Crystal record: ZnCu2Al2Se6 (P1)

ZnCu2Al2Se6 was modelled from Zn3Al2Te6 (R3; itself a constructed crystal) by replacing 66.7% of the Zn by Cu in an ordered pattern, then replacing Te by Se.

Method
Structure relaxed by r2SCAN in the program VASP. Relaxed separately: PBEsol (VASP) and the machine-learned potential PET-OMat-S.

Computing times, on virtual CPUs of a shared Intel Xeon server
Method | k-points | One run
r2SCAN (VASP) | 6×6×6 | not given
r2SCAN (GPAW) | 6×6×6 | 12 min on 8 CPUs
PBEsol (VASP) | 6×6×6 | not given
TM (VASP) | 6×6×6 | not given
PET-OMat-S | n/a | under 1 s on 1 CPU
PBEsol+DMFT (w2dynamics) | 6×6×6 | not given
One run is the wall time to compute the 11-atom cell from scratch, at fixed geometry with those k-points, plus any analysis of its bands, orbitals and charges, which differs between methods. DMFT's k-points and times are for primitive cells, which can have fewer atoms, and one run covers its bands and all the iterations of its loop.

The density of states is a broadened average over interpolated bands, and can be 20% or more from the value at the Fermi level itself.

Structure
The crystal is triclinic (P1). Its primitive cell in extended XYZ format, in Å:
11
Lattice="3.3705 1.8927 6.3831 -3.3581 1.8764 6.3817 -0.0078 -3.9574 6.44" pbc="T T T"
Al -0.009 -0.169 16.045
Al -0.025 -0.081 9.624
Cu -1.183 -2.066 12.797
Cu -1.062 1.869 12.81
Zn 2.291 -0.223 12.815
Se -0.036 -0.137 13.619
Se 0.016 -0.024 7.205
Se 0.056 -0.06 0.904
Se 2.258 -0.035 10.371
Se -1.1 -2.085 10.381
Se -1.178 1.865 10.394

Stability
At 0 K, PET-OMat-S finds no imaginary vibration at the zone centre.

Properties
Property | r2SCAN | PBEsol | PET-OMat-S
Formation energy (eV/atom) | −0.644 | −0.495 | −0.527
Volume per atom (Å³) | 22.87 | 22.18 | 23.45
Bulk modulus (GPa) | n/a | n/a | 38
Density of states within 0.4 eV of E_F (states/eV per atom) | 0.47 | 0.45 | n/a

It has no band gap in r2SCAN, and the states at the Fermi level are mainly Se p and Cu d. The hybrid HSE06 in the program VASP has no result, as it failed a test of convergence. Dynamical mean-field theory (PBEsol+DMFT in w2dynamics; U = 9.4 eV and J = 0.98 eV on Cu d; a static U of 3 eV on Se p) describes the paramagnet at 600 K. Such results depend on U and J, and some true Mott insulators stay metals. The paramagnet is a Fermi liquid. It has a mass enhancement of 1.0 and no large unscreened d moment.